Relaxed point defects in InGaAgO4Au (P21/m)

Each is one defect in a periodic cell, named by the atoms that it adds and removes. Nearby atoms may have rearranged, and its site needn't be the most stable one. Unless it was free, the lattice is the bulk crystal's, which may come from another functional.

Ag in place of one O atom (Ag13Au12Ga12In12O47, charge +1), loosely relaxed in r2SCAN:
96
Lattice="-10.8463 0 -0.0099 -5.4231 9.434 -0.0049 -0.0006 0 -12.5128" pbc="T T T"
In -9.455 0.757 -12.488
In -9.45 3.883 -12.484
In -4.045 3.895 -12.494
In -12.192 5.445 -12.477
In -6.759 5.443 -12.514
In -14.873 7.029 -12.519
In -12.199 8.586 -12.471
In -6.725 8.593 -12.477
In -9.445 6.998 -12.432
In -3.976 0.775 -12.126
O -7.564 0.822 -11.52
O -7.576 3.772 -11.536
O -5.066 2.363 -11.379
O -2.236 3.858 -11.381
O -13.067 7.033 -11.375
O -7.619 7.021 -11.369
O -2.108 0.741 -11.293
O -10.389 2.32 -11.342
O -10.378 5.437 -11.31
O -4.949 5.477 -11.343
O -15.758 8.61 -11.338
O -10.395 8.569 -11.276
Ag -7.67 0.831 -9.388
Ag -7.66 3.885 -9.401
Au -10.427 2.365 -9.288
Au -5.033 2.397 -9.312
Ag -2.268 3.913 -9.274
Au -10.41 5.485 -9.257
Au -4.977 5.52 -9.292
Ag -13.114 7.082 -9.271
Ag -7.662 7.067 -9.268
Au -15.814 8.65 -9.282
Ag -2.197 0.793 -9.201
Au -10.423 8.621 -9.219
O -7.738 0.827 -7.258
O -4.995 2.426 -7.261
O -10.468 2.399 -7.235
O -13.123 3.964 -7.17
O -7.7 3.974 -7.249
O -10.441 5.534 -7.211
O -5 5.565 -7.244
O -13.104 7.123 -7.162
O -7.69 7.117 -7.161
O -10.426 8.661 -7.185
O -5.029 8.688 -7.219
O -2.294 0.83 -7.118
Ga -6.835 2.39 -6.364
Ga -9.507 0.828 -6.292
Ga -9.497 3.972 -6.291
Ga -4.073 3.978 -6.263
Ga -12.255 5.542 -6.251
Ga -6.824 5.538 -6.297
Ga -14.913 7.122 -6.252
Ga -12.257 8.717 -6.263
Ga -4.103 0.83 -6.197
Ga -1.425 2.401 -6.223
Ga -9.494 7.109 -6.216
Ga -6.835 8.689 -6.245
O -5.932 0.853 -5.371
O -8.649 2.409 -5.376
O -11.31 0.826 -5.267
O -3.239 2.401 -5.28
O -11.329 3.966 -5.27
O -5.889 4.01 -5.336
O -8.621 5.524 -5.33
O -3.21 5.547 -5.319
O -11.309 7.091 -5.251
O -5.865 7.112 -5.268
O -14.053 8.71 -5.34
O -8.625 8.669 -5.289
Au -6.529 1.49 -3.281
Ag -8.981 2.489 -3.287
Au -5.819 4.111 -3.301
Au -0.456 0.774 -3.211
Ag -3.263 2.283 -3.162
Au -11.372 3.968 -3.221
Ag -13.995 5.514 -3.222
Ag -8.605 5.495 -3.218
Au -11.293 7.007 -3.214
Au -5.783 7.059 -3.221
Ag -8.208 8.479 -3.212
Ag -13.988 8.711 -3.231
Ag -10.414 9.388 -2.041
O -5.784 3.997 -1.256
O -0.437 0.723 -1.158
O -8.725 2.328 -1.205
O -11.288 3.912 -1.17
O -5.837 7.043 -1.167
O -13.979 5.455 -1.12
O -8.588 5.477 -1.116
O -11.251 7.023 -1.135
O -13.98 8.612 -1.123
O -3.217 2.224 -1.038
O -8.59 8.622 -1.021
In -6.731 2.252 -0.434
In -1.333 2.318 -0.034

Ag in place of one O atom (Ag13Au12Ga12In12O47, charge +3), loosely relaxed in r2SCAN:
96
Lattice="-10.8463 0 -0.0099 -5.4231 9.434 -0.0049 -0.0006 0 -12.5128" pbc="T T T"
In -9.477 0.765 -12.492
In -4.068 0.767 -12.484
In -9.479 3.908 -12.488
In -4.058 3.913 -12.455
In -12.209 5.48 -12.515
In -6.784 5.489 -12.504
In -14.9 7.061 -12.49
In -9.482 7.055 -12.461
O -7.654 0.767 -11.367
O -2.248 0.768 -11.353
O -13.082 3.899 -11.356
O -7.659 3.891 -11.36
O -13.082 7.069 -11.367
O -10.408 2.336 -11.307
O -5.004 2.332 -11.311
O -10.404 5.476 -11.306
O -4.98 5.495 -11.3
O -7.661 7.07 -11.347
O -10.423 8.636 -11.312
O -4.989 8.638 -11.303
Ag -7.744 2.111 -9.472
Ag -2.283 0.797 -9.281
Au -10.465 2.336 -9.271
Au -4.999 2.358 -9.272
Ag -2.264 3.664 -9.272
Ag -7.654 4.692 -9.285
Au -10.387 5.478 -9.272
Au -4.961 5.521 -9.266
Ag -13.071 6.366 -9.297
Ag -7.702 7.375 -9.276
Au -10.427 8.635 -9.275
Au -5.042 8.679 -9.269
Ag -13.163 8.964 -9.337
O -2.267 0.804 -7.178
O -10.437 2.341 -7.222
O -5 2.389 -7.219
O -13.086 3.924 -7.178
O -7.616 3.978 -7.168
O -10.384 5.489 -7.22
O -4.959 5.541 -7.214
O -13.045 7.058 -7.176
O -7.664 7.113 -7.167
O -10.427 8.632 -7.224
O -5.022 8.696 -7.216
Ga -9.435 3.934 -6.279
Ga -14.867 7.098 -6.279
Ga -9.675 0.799 -6.153
Ga -4.06 0.798 -6.249
Ga -1.424 2.377 -6.219
Ga -4.005 3.987 -6.213
Ga -12.191 5.459 -6.228
Ga -6.767 5.571 -6.225
Ga -9.431 7.044 -6.216
Ga -6.85 8.662 -6.221
Ga -6.68 2.564 -6.14
Ga -12.104 8.471 -6.139
O -8.515 2.244 -5.502
O -13.941 8.783 -5.503
O -5.978 0.8 -5.405
O -3.222 2.368 -5.314
O -11.242 3.899 -5.277
O -13.99 5.543 -5.316
O -8.568 5.494 -5.311
O -5.826 7.132 -5.27
O -8.649 8.664 -5.314
O -0.522 0.802 -5.222
O -5.796 4.022 -5.227
O -11.228 7.007 -5.23
Au -5.931 0.782 -3.281
Ag -8.584 2.321 -3.271
Ag -14.013 8.674 -3.273
Au -0.46 0.784 -3.163
Ag -3.197 2.355 -3.185
Au -11.252 3.907 -3.209
Au -5.832 3.968 -3.17
Ag -13.998 5.515 -3.188
Ag -8.573 5.494 -3.183
Au -11.254 7.038 -3.171
Au -5.833 7.095 -3.201
Ag -8.625 8.653 -3.187
O -5.862 0.761 -1.215
O -11.284 3.909 -1.157
O -0.441 0.767 -1.131
O -8.618 2.338 -1.131
O -3.192 2.34 -1.086
O -5.853 3.924 -1.139
O -8.601 5.491 -1.084
O -3.182 5.475 -1.081
O -11.276 7.046 -1.144
O -5.861 7.058 -1.15
O -14.037 8.628 -1.133
O -8.615 8.626 -1.089
In -6.786 2.336 -0.068
In -12.212 8.626 -0.052
In -1.367 2.34 -0.002
In -6.79 8.628 -0.007

Ag in place of one O atom (Ag13Au12Ga12In12O47, charge +2, atomic moments summing to 0.7 μB), loosely relaxed in r2SCAN:
96
Lattice="-10.8463 0 -0.0099 -5.4231 9.434 -0.0049 -0.0006 0 -12.5128" pbc="T T T"
In -9.467 0.769 -12.475
In -4.064 0.768 -12.498
In -9.475 3.909 -12.49
In -4.058 3.913 -12.469
In -12.208 5.485 -12.522
In -6.786 5.485 -12.509
In -14.899 7.062 -12.492
In -9.481 7.057 -12.476
O -2.246 0.772 -11.366
O -13.082 3.905 -11.368
O -7.661 3.902 -11.358
O -13.083 7.061 -11.372
O -7.66 7.071 -11.359
O -7.657 0.77 -11.334
O -10.412 2.344 -11.321
O -4.985 2.335 -11.325
O -10.402 5.48 -11.315
O -4.979 5.493 -11.309
O -10.406 8.637 -11.328
O -4.989 8.634 -11.314
Ag -2.278 0.804 -9.283
Ag -7.725 2.109 -9.336
Au -10.474 2.34 -9.28
Au -4.966 2.361 -9.281
Ag -2.265 3.689 -9.274
Ag -7.665 4.697 -9.296
Au -10.398 5.479 -9.275
Au -4.961 5.519 -9.269
Ag -13.077 6.418 -9.304
Ag -7.696 7.381 -9.279
Au -10.399 8.632 -9.286
Au -5.041 8.667 -9.272
Ag -13.143 9.022 -9.151
O -2.268 0.798 -7.176
O -10.45 2.344 -7.222
O -4.977 2.395 -7.222
O -13.088 3.919 -7.175
O -7.629 3.993 -7.175
O -10.39 5.485 -7.222
O -4.964 5.536 -7.214
O -13.059 7.027 -7.176
O -7.668 7.108 -7.166
O -10.403 8.623 -7.226
O -5.035 8.679 -7.212
Ga -9.443 3.931 -6.28
Ga -14.877 7.088 -6.275
Ga -9.65 0.792 -6.183
Ga -4.059 0.793 -6.249
Ga -1.418 2.369 -6.223
Ga -6.7 2.529 -6.193
Ga -4.015 3.973 -6.218
Ga -12.201 5.459 -6.227
Ga -6.777 5.562 -6.225
Ga -9.441 7.051 -6.221
Ga -12.126 8.498 -6.193
Ga -6.846 8.658 -6.224
O -8.527 2.255 -5.49
O -13.956 8.758 -5.485
O -5.968 0.796 -5.401
O -3.211 2.362 -5.31
O -11.25 3.908 -5.274
O -14.005 5.526 -5.311
O -8.582 5.499 -5.31
O -5.839 7.112 -5.265
O -8.638 8.662 -5.309
O -0.505 0.795 -5.228
O -5.818 3.993 -5.241
O -11.248 7.027 -5.245
Au -5.926 0.78 -3.277
Ag -8.576 2.321 -3.267
Ag -14.007 8.671 -3.268
Au -0.449 0.781 -3.168
Ag -3.19 2.35 -3.192
Au -11.256 3.914 -3.211
Au -5.844 3.947 -3.18
Ag -14.007 5.508 -3.192
Ag -8.581 5.495 -3.189
Au -11.27 7.051 -3.183
Au -5.84 7.08 -3.201
Ag -8.618 8.653 -3.193
O -5.865 0.765 -1.204
O -11.281 3.917 -1.162
O -5.86 7.054 -1.151
O -11.274 0.769 -1.143
O -8.61 2.339 -1.125
O -3.182 2.343 -1.098
O -5.86 3.914 -1.143
O -8.602 5.492 -1.092
O -3.182 5.477 -1.088
O -11.283 7.061 -1.147
O -14.031 8.63 -1.126
O -8.604 8.627 -1.101
In -6.789 2.331 -0.032
In -1.361 2.342 -0.008
In -12.214 8.638 -0.02
In -6.784 8.632 -0.011

Ag in place of one Ga atom (Ag13Au12Ga11In12O48, charge -2), loosely relaxed in r2SCAN:
96
Lattice="-10.8463 0 -0.0099 -5.4231 9.434 -0.0049 -0.0006 0 -12.5128" pbc="T T T"
In -9.483 0.785 -12.494
In -4.061 0.788 -12.485
In -9.487 3.932 -12.517
In -4.064 3.931 -12.499
In -14.91 7.081 -12.508
In -9.485 7.075 -12.504
O -7.673 0.79 -11.389
O -2.244 0.789 -11.394
O -10.41 2.359 -11.364
O -13.092 3.938 -11.412
O -7.671 3.931 -11.421
O -10.414 5.504 -11.363
O -4.994 5.503 -11.356
O -13.092 7.077 -11.417
O -7.668 7.071 -11.403
O -4.995 2.363 -11.348
O -10.415 8.647 -11.35
O -4.986 8.654 -11.348
Ag -7.641 0.784 -9.277
Ag -2.249 0.792 -9.299
Au -4.972 2.363 -9.282
Au -10.465 2.478 -9.302
Ag -7.663 3.944 -9.327
Ag -2.269 3.945 -9.29
Au -10.403 5.534 -9.295
Au -4.982 5.479 -9.287
Ag -13.082 7.063 -9.322
Ag -7.685 7.064 -9.293
Au -10.39 8.645 -9.283
Au -5.034 8.555 -9.285
O -10.576 2.682 -7.298
O -7.621 3.981 -7.252
O -5.149 8.318 -7.285
O -7.303 0.783 -7.236
O -2.276 0.784 -7.221
O -4.939 2.375 -7.237
O -13.113 3.945 -7.199
O -10.396 5.546 -7.247
O -4.975 5.455 -7.24
O -13.045 7.024 -7.247
O -7.686 7.058 -7.194
O -10.357 8.627 -7.237
Ag -9.492 0.783 -6.308
Ga -6.773 2.375 -6.271
Ga -1.394 2.368 -6.264
Ga -4.035 3.925 -6.259
Ga -9.445 3.954 -6.274
Ga -12.213 5.498 -6.28
Ga -6.789 5.504 -6.276
Ga -14.869 7.046 -6.265
Ga -9.455 7.072 -6.264
Ga -12.195 8.632 -6.265
Ga -6.816 8.633 -6.264
Ga -4.032 0.784 -6.244
O -3.198 2.372 -5.332
O -8.415 2.654 -5.275
O -5.819 3.948 -5.289
O -11.298 3.976 -5.262
O -8.59 5.53 -5.345
O -3.17 5.463 -5.336
O -11.236 7.05 -5.293
O -13.833 8.34 -5.266
O -8.617 8.626 -5.335
O -5.783 0.785 -5.234
O -0.777 0.784 -5.21
O -5.874 7.022 -5.248
Au -5.808 0.785 -3.209
Au -0.557 0.785 -3.21
Ag -8.588 2.38 -3.239
Ag -3.177 2.372 -3.227
Au -5.844 3.93 -3.243
Au -11.297 3.954 -3.232
Ag -8.593 5.493 -3.245
Ag -3.171 5.51 -3.235
Au -5.872 7.045 -3.22
Au -11.26 7.071 -3.246
Ag -14.002 8.614 -3.232
Ag -8.593 8.634 -3.229
O -11.286 0.785 -1.157
O -5.865 0.784 -1.151
O -11.296 3.929 -1.172
O -5.869 3.926 -1.175
O -11.291 7.081 -1.177
O -5.869 7.077 -1.161
O -8.617 2.348 -1.131
O -3.194 2.358 -1.113
O -8.616 5.504 -1.133
O -3.195 5.508 -1.121
O -8.613 8.65 -1.114
O -14.039 8.656 -1.129
In -6.799 2.355 -0.026
In -1.376 2.359 -0.017
In -12.22 5.506 -0.037
In -6.799 5.503 -0.034
In -6.795 8.648 -0.014
In -12.222 8.652 -0.024

Ag in place of one Ga atom (Ag13Au12Ga11In12O48, charge -1, atomic moments summing to 1 μB), loosely relaxed in r2SCAN:
96
Lattice="-10.8463 0 -0.0099 -5.4231 9.434 -0.0049 -0.0006 0 -12.5128" pbc="T T T"
In -9.493 0.792 -12.482
In -4.067 0.79 -12.492
In -9.495 3.935 -12.506
In -4.07 3.935 -12.502
In -9.492 7.082 -12.508
In -4.072 7.08 -12.496
O -7.673 0.791 -11.374
O -2.24 0.793 -11.412
O -10.42 2.366 -11.359
O -13.091 3.935 -11.425
O -7.672 3.94 -11.412
O -10.416 5.512 -11.36
O -4.994 5.504 -11.352
O -13.095 7.076 -11.413
O -7.668 7.082 -11.418
O -4.996 8.653 -11.351
O -4.988 2.364 -11.34
O -10.41 8.653 -11.343
Ag -7.659 0.781 -9.256
Ag -2.241 0.792 -9.312
Au -10.453 2.447 -9.305
Au -4.987 2.352 -9.281
Ag -7.666 3.941 -9.316
Ag -2.268 3.938 -9.309
Au -10.409 5.529 -9.3
Au -4.986 5.475 -9.292
Ag -13.087 7.058 -9.316
Ag -7.688 7.065 -9.312
Au -5.026 8.569 -9.295
Au -10.406 8.651 -9.283
O -10.515 2.611 -7.292
O -10.4 5.543 -7.25
O -5.093 8.385 -7.283
O -7.514 0.78 -7.157
O -2.253 0.783 -7.216
O -4.972 2.352 -7.229
O -2.263 3.938 -7.204
O -7.628 3.961 -7.229
O -4.976 5.455 -7.241
O -13.05 7.034 -7.228
O -7.685 7.058 -7.206
O -10.394 8.644 -7.232
Ga -1.383 2.379 -6.296
Ga -4.034 3.92 -6.261
Ga -9.449 3.97 -6.273
Ga -12.212 5.492 -6.283
Ga -6.789 5.502 -6.279
Ga -14.872 7.029 -6.27
Ga -9.457 7.074 -6.264
Ga -6.806 8.619 -6.298
Ag -9.468 0.779 -6.214
Ga -4.032 0.781 -6.25
Ga -6.776 2.388 -6.235
Ga -12.197 8.607 -6.235
O -5.811 0.78 -5.251
O -0.599 0.782 -5.271
O -3.172 2.356 -5.344
O -8.459 2.619 -5.263
O -5.817 3.945 -5.282
O -11.293 3.961 -5.279
O -8.587 5.535 -5.345
O -3.165 5.461 -5.339
O -11.239 7.048 -5.286
O -5.871 7.035 -5.27
O -13.878 8.373 -5.259
O -8.595 8.638 -5.348
Au -5.841 0.784 -3.212
Au -0.483 0.783 -3.24
Ag -8.579 2.408 -3.206
Ag -3.173 2.361 -3.234
Au -11.297 3.945 -3.242
Au -5.845 3.931 -3.233
Ag -8.594 5.506 -3.238
Ag -3.173 5.499 -3.232
Au -11.263 7.07 -3.236
Au -5.87 7.057 -3.233
Ag -13.994 8.585 -3.205
Ag -8.59 8.642 -3.237
O -11.282 0.789 -1.191
O -5.871 0.789 -1.156
O -11.292 3.938 -1.187
O -5.871 3.925 -1.174
O -11.295 7.087 -1.178
O -5.868 7.076 -1.179
O -8.614 2.352 -1.111
O -3.195 2.361 -1.124
O -8.618 5.505 -1.129
O -3.196 5.511 -1.123
O -14.038 8.661 -1.111
O -8.617 8.655 -1.128
In -6.794 2.359 -0.011
In -1.366 2.363 -0.038
In -12.217 5.509 -0.042
In -6.793 5.506 -0.037
In -12.216 8.655 -0.013
In -6.79 8.654 -0.04

Ag in place of one In atom (Ag13Au12Ga12In11O48, charge -2), loosely relaxed in r2SCAN:
96
Lattice="-10.8463 0 -0.0099 -5.4231 9.434 -0.0049 -0.0006 0 -12.5128" pbc="T T T"
Ag -9.504 0.78 -12.465
In -4.046 0.784 -12.499
In -9.462 3.89 -12.501
In -4.051 3.928 -12.498
In -14.891 7.115 -12.514
In -9.466 7.076 -12.505
O -2.233 0.784 -11.392
O -13.084 3.931 -11.417
O -7.639 3.941 -11.383
O -10.39 5.52 -11.352
O -13.066 7.067 -11.397
O -7.655 7.075 -11.414
O -10.381 8.638 -11.355
O -7.445 0.784 -11.309
O -4.963 2.367 -11.348
O -4.968 5.491 -11.348
O -5.071 8.468 -11.254
O -10.498 2.548 -11.249
Ag -7.647 0.785 -9.28
Ag -2.232 0.791 -9.306
Au -10.45 2.432 -9.253
Au -4.981 2.36 -9.301
Ag -13.102 3.938 -9.321
Ag -7.678 3.923 -9.297
Au -10.406 5.523 -9.302
Au -4.985 5.484 -9.302
Ag -13.096 7.085 -9.311
Ag -7.672 7.071 -9.321
Au -10.397 8.644 -9.31
Au -5.024 8.564 -9.26
O -7.677 0.791 -7.18
O -2.263 0.789 -7.193
O -10.416 2.371 -7.202
O -4.997 2.363 -7.236
O -13.096 3.94 -7.194
O -7.672 3.936 -7.18
O -10.411 5.512 -7.234
O -4.99 5.499 -7.235
O -13.089 7.076 -7.194
O -7.671 7.073 -7.195
O -10.413 8.649 -7.244
O -4.989 8.644 -7.21
Ga -9.48 0.789 -6.259
Ga -4.053 0.79 -6.262
Ga -6.808 2.362 -6.266
Ga -1.392 2.363 -6.269
Ga -4.053 3.931 -6.255
Ga -12.225 5.51 -6.272
Ga -6.803 5.507 -6.268
Ga -14.894 7.075 -6.266
Ga -9.468 7.078 -6.26
Ga -12.223 8.648 -6.28
Ga -6.807 8.648 -6.281
Ga -9.477 3.934 -6.248
O -14.027 8.65 -5.359
O -5.86 0.787 -5.3
O -0.453 0.786 -5.329
O -8.606 2.357 -5.341
O -3.189 2.361 -5.337
O -11.295 3.945 -5.294
O -5.863 3.93 -5.288
O -8.606 5.505 -5.336
O -3.186 5.507 -5.336
O -11.281 7.082 -5.295
O -5.866 7.067 -5.297
O -8.607 8.648 -5.348
Au -0.53 0.791 -3.281
Ag -14 8.611 -3.266
Au -5.842 0.789 -3.238
Ag -8.592 2.376 -3.244
Ag -3.17 2.364 -3.207
Au -11.289 3.943 -3.233
Au -5.853 3.926 -3.222
Ag -8.595 5.491 -3.211
Ag -3.173 5.514 -3.21
Au -11.267 7.077 -3.227
Au -5.868 7.059 -3.236
Ag -8.587 8.645 -3.219
O -0.631 0.785 -1.29
O -5.831 0.786 -1.197
O -8.515 2.501 -1.216
O -11.279 3.941 -1.19
O -5.844 3.928 -1.176
O -11.26 7.07 -1.178
O -5.857 7.059 -1.194
O -13.924 8.484 -1.239
O -3.177 2.365 -1.108
O -8.598 5.506 -1.116
O -3.178 5.492 -1.113
O -8.599 8.638 -1.121
In -12.161 2.334 -0.032
In -6.818 2.335 -0.028
In -12.199 5.504 -0.028
In -6.774 5.499 -0.024
In -12.237 8.672 -0.036
In -6.738 8.667 -0.033

Ag in place of one In atom (Ag13Au12Ga12In11O48, charge -1, atomic moments summing to 1 μB), loosely relaxed in r2SCAN:
96
Lattice="-10.8463 0 -0.0099 -5.4231 9.434 -0.0049 -0.0006 0 -12.5128" pbc="T T T"
In -4.049 0.785 -12.501
In -6.789 2.332 -12.494
In -9.47 3.902 -12.491
In -4.047 3.934 -12.503
In -14.89 7.101 -12.515
In -9.466 7.068 -12.51
In -12.213 8.669 -12.51
Ag -9.493 0.784 -12.429
O -2.222 0.783 -11.419
O -13.062 3.921 -11.432
O -7.646 3.945 -11.391
O -10.39 5.503 -11.351
O -4.965 5.512 -11.351
O -13.073 7.06 -11.402
O -7.632 7.087 -11.43
O -7.435 0.781 -11.275
O -10.443 2.416 -11.309
O -4.937 2.377 -11.336
O -10.359 8.627 -11.347
O -5.006 8.604 -11.319
Ag -2.247 0.787 -9.326
Au -10.418 2.374 -9.288
Au -4.97 2.367 -9.29
Ag -13.092 3.929 -9.331
Ag -7.674 3.924 -9.294
Au -10.407 5.506 -9.299
Au -4.982 5.501 -9.3
Ag -13.096 7.084 -9.306
Ag -7.663 7.081 -9.329
Au -10.389 8.639 -9.299
Au -4.987 8.637 -9.293
Ag -7.611 0.785 -9.245
O -7.679 0.793 -7.152
O -2.263 0.79 -7.21
O -10.406 2.372 -7.232
O -5.001 2.363 -7.229
O -13.096 3.937 -7.208
O -7.675 3.93 -7.176
O -10.416 5.514 -7.238
O -4.994 5.5 -7.239
O -13.095 7.082 -7.187
O -7.674 7.076 -7.204
O -10.425 8.65 -7.237
O -4.986 8.64 -7.237
Ga -4.055 0.788 -6.264
Ga -1.386 2.362 -6.289
Ga -4.054 3.931 -6.261
Ga -12.231 5.508 -6.279
Ga -6.809 5.508 -6.274
Ga -14.898 7.077 -6.265
Ga -9.474 7.082 -6.265
Ga -12.232 8.648 -6.256
Ga -6.81 8.651 -6.294
Ga -9.48 0.788 -6.248
Ga -6.812 2.365 -6.246
Ga -9.478 3.934 -6.249
O -3.182 2.361 -5.352
O -8.607 8.649 -5.354
O -5.859 0.789 -5.282
O -0.452 0.787 -5.338
O -8.616 2.364 -5.316
O -11.295 3.94 -5.302
O -5.865 3.936 -5.282
O -8.61 5.513 -5.34
O -3.188 5.502 -5.34
O -11.289 7.078 -5.287
O -5.87 7.074 -5.303
O -14.04 8.643 -5.33
Au -0.527 0.782 -3.293
Au -5.854 0.788 -3.223
Ag -8.619 2.335 -3.191
Ag -3.178 2.362 -3.228
Au -11.28 3.937 -3.244
Au -5.867 3.923 -3.22
Ag -8.598 5.495 -3.223
Ag -3.173 5.506 -3.222
Au -11.285 7.082 -3.226
Au -5.855 7.065 -3.246
Ag -14.023 8.648 -3.213
Ag -8.6 8.644 -3.234
O -0.609 0.785 -1.302
O -5.846 0.786 -1.179
O -11.265 3.945 -1.197
O -5.866 3.91 -1.169
O -11.282 7.084 -1.176
O -5.845 7.056 -1.198
O -8.59 2.344 -1.109
O -3.195 2.37 -1.129
O -8.6 5.482 -1.124
O -3.176 5.509 -1.124
O -13.998 8.64 -1.138
O -8.619 8.632 -1.138
In -12.178 2.338 -0.076
In -6.755 8.665 -0.078
In -12.196 5.502 -0.035
In -6.771 5.5 -0.031

Ga in place of one O atom (Ag12Au12Ga13In12O47, charge +1), loosely relaxed in r2SCAN:
96
Lattice="-10.8463 0 -0.0099 -5.4231 9.434 -0.0049 -0.0006 0 -12.5128" pbc="T T T"
In -4.093 3.972 -12.463
In -6.822 2.401 -12.395
In -4.073 0.788 -12.119
O -13.083 3.935 -11.486
O -13.112 7.092 -11.468
O -7.714 0.782 -11.382
O -2.147 0.837 -11.388
O -10.439 2.391 -11.423
O -7.712 4.01 -11.392
O -10.432 5.527 -11.414
O -5.005 5.564 -11.368
O -7.691 7.128 -11.448
O -5.003 8.665 -11.415
O -10.47 8.573 -11.278
O -5.004 2.461 -11.205
Au -10.425 2.354 -9.363
Ag -13.092 3.915 -9.369
Au -10.424 5.487 -9.356
Ag -13.133 7.048 -9.36
Au -5.005 8.623 -9.356
Ag -7.729 0.761 -9.283
Ag -2.168 0.772 -9.301
Ag -7.719 3.943 -9.297
Au -5.003 5.499 -9.313
Ag -7.698 7.068 -9.343
Au -5.024 2.374 -9.168
Au -10.446 8.591 -9.232
O -10.417 2.316 -7.3
O -5.007 5.434 -7.258
O -10.414 5.46 -7.301
O -5.013 8.584 -7.3
O -7.683 0.746 -7.174
O -2.227 0.719 -7.216
O -7.687 3.885 -7.192
O -2.252 3.892 -7.242
O -13.119 7.011 -7.234
O -7.688 7.021 -7.226
O -10.427 8.627 -7.19
O -5.035 2.264 -7.128
Ga -9.499 0.729 -6.3
Ga -3.96 0.728 -6.271
Ga -1.366 2.32 -6.345
Ga -9.493 3.902 -6.303
Ga -4.05 3.875 -6.251
Ga -12.236 5.439 -6.328
Ga -6.824 5.463 -6.291
Ga -9.479 7.024 -6.278
Ga -4.086 6.998 -6.3
Ga -12.3 8.538 -6.308
Ga -6.794 8.578 -6.308
Ga -6.87 2.352 -6.248
O -3.124 2.328 -5.392
O -3.191 5.443 -5.358
O -8.621 5.464 -5.358
O -14.136 8.556 -5.383
O -0.437 0.733 -5.332
O -8.677 2.325 -5.343
O -11.27 3.902 -5.343
O -5.878 3.933 -5.275
O -11.29 6.944 -5.327
O -5.885 7.017 -5.323
O -8.566 8.575 -5.34
Au -5.938 0.577 -4.47
Au -11.246 0.729 -3.3
Ag -2.592 2.546 -3.291
Au -11.157 4.017 -3.302
Ag -8.57 5.52 -3.261
Ag -3.199 5.507 -3.258
Au -11.296 7.087 -3.287
Au -5.886 7.057 -3.278
Ag -14.005 8.642 -3.288
Ag -8.574 2.322 -3.235
Au -5.878 3.924 -3.213
Ag -8.662 8.719 -3.207
Ga -4.805 1.564 -2.44
O -11.301 0.811 -1.255
O -11.289 3.967 -1.259
O -8.616 5.536 -1.172
O -3.214 5.497 -1.165
O -11.309 7.133 -1.237
O -5.886 7.098 -1.233
O -14.022 8.693 -1.191
O -3.368 2.295 -1.108
O -8.572 2.38 -1.135
O -5.892 3.93 -1.144
O -8.687 8.777 -1.069
O -5.778 0.888 -0.958
In -1.393 2.383 -0.123
In -12.225 5.537 -0.089
In -14.919 7.11 -0.065
In -6.805 8.677 -0.088
In -9.501 0.813 -0.027
In -9.498 3.959 -0.035
In -6.809 5.546 -0.039
In -9.506 7.105 -0.043
In -12.224 8.686 -0.048

Ga in place of one O atom (Ag12Au12Ga13In12O47, charge +3), loosely relaxed in r2SCAN:
96
Lattice="-10.8463 0 -0.0099 -5.4231 9.434 -0.0049 -0.0006 0 -12.5128" pbc="T T T"
In -9.478 0.79 -12.519
In -4.071 3.931 -12.514
O -7.577 0.781 -11.491
O -13.084 7.111 -11.465
O -10.39 2.367 -11.379
O -7.671 3.925 -11.438
O -2.268 3.892 -11.422
O -10.418 5.497 -11.373
O -4.995 5.518 -11.363
O -7.696 7.132 -11.433
O -4.972 8.648 -11.381
O -2.129 0.794 -11.327
O -5.057 2.45 -11.313
O -10.495 8.564 -11.341
In -4.02 0.776 -10.598
Ag -7.691 0.777 -9.352
Ag -13.199 7.025 -9.352
Au -10.331 2.417 -9.321
Ag -2.259 3.926 -9.309
Ag -7.77 3.98 -9.327
Au -10.446 5.457 -9.316
Au -5.023 5.546 -9.307
Ag -7.683 7.089 -9.322
Au -15.769 8.591 -9.333
Ag -1.742 0.807 -9.169
Au -5.174 2.655 -9.204
Au -10.618 8.344 -9.226
O -10.418 2.364 -7.271
O -10.443 5.484 -7.267
O -5.022 5.509 -7.261
O -5.005 8.636 -7.272
O -7.707 0.783 -7.233
O -2.277 0.787 -7.159
O -5.039 2.406 -7.208
O -7.698 3.922 -7.215
O -2.272 3.926 -7.204
O -13.128 7.07 -7.235
O -7.699 7.067 -7.217
O -10.469 8.592 -7.228
Ga -9.493 0.781 -6.295
Ga -6.845 2.341 -6.257
Ga -1.401 2.366 -6.266
Ga -9.493 3.925 -6.277
Ga -12.26 5.503 -6.303
Ga -6.836 5.495 -6.292
Ga -9.502 7.047 -6.268
Ga -4.076 7.07 -6.284
Ga -12.272 8.648 -6.278
Ga -6.828 8.632 -6.282
Ga -4.097 0.783 -6.21
Ga -4.074 3.947 -6.247
O -8.635 5.493 -5.351
O -3.211 5.508 -5.35
O -14.062 8.643 -5.361
O -8.643 8.632 -5.368
O -5.917 0.774 -5.307
O -0.452 0.782 -5.304
O -8.633 2.346 -5.344
O -3.214 2.363 -5.348
O -11.304 3.925 -5.311
O -5.897 3.944 -5.292
O -11.325 7.051 -5.311
O -5.89 7.073 -5.308
Au -0.469 0.787 -3.253
Ag -8.62 2.331 -3.255
Ag -3.011 2.569 -3.27
Au -11.285 3.946 -3.263
Au -5.878 3.917 -3.256
Au -11.303 7.081 -3.276
Au -5.877 7.058 -3.259
Ag -8.449 8.445 -3.29
Ag -14.067 8.667 -3.273
Ag -8.613 5.461 -3.248
Ag -3.193 5.548 -3.245
Au -6.105 0.744 -3.068
Ga -4.258 0.794 -1.562
O -0.466 0.793 -1.186
O -8.594 2.345 -1.169
O -11.313 3.926 -1.208
O -5.857 3.903 -1.197
O -11.275 7.093 -1.22
O -5.893 7.085 -1.204
O -14.037 8.668 -1.187
O -3.254 2.266 -1.125
O -8.61 5.531 -1.15
O -3.19 5.479 -1.144
O -8.678 8.745 -1.148
In -6.785 2.368 -0.079
In -12.202 8.661 -0.146
In -6.805 8.667 -0.06
In -1.378 2.354 -0.046
In -9.491 3.938 -0.04
In -12.223 5.501 -0.035
In -6.798 5.519 -0.029
In -14.912 7.077 -0.044
In -9.497 7.084 -0.013
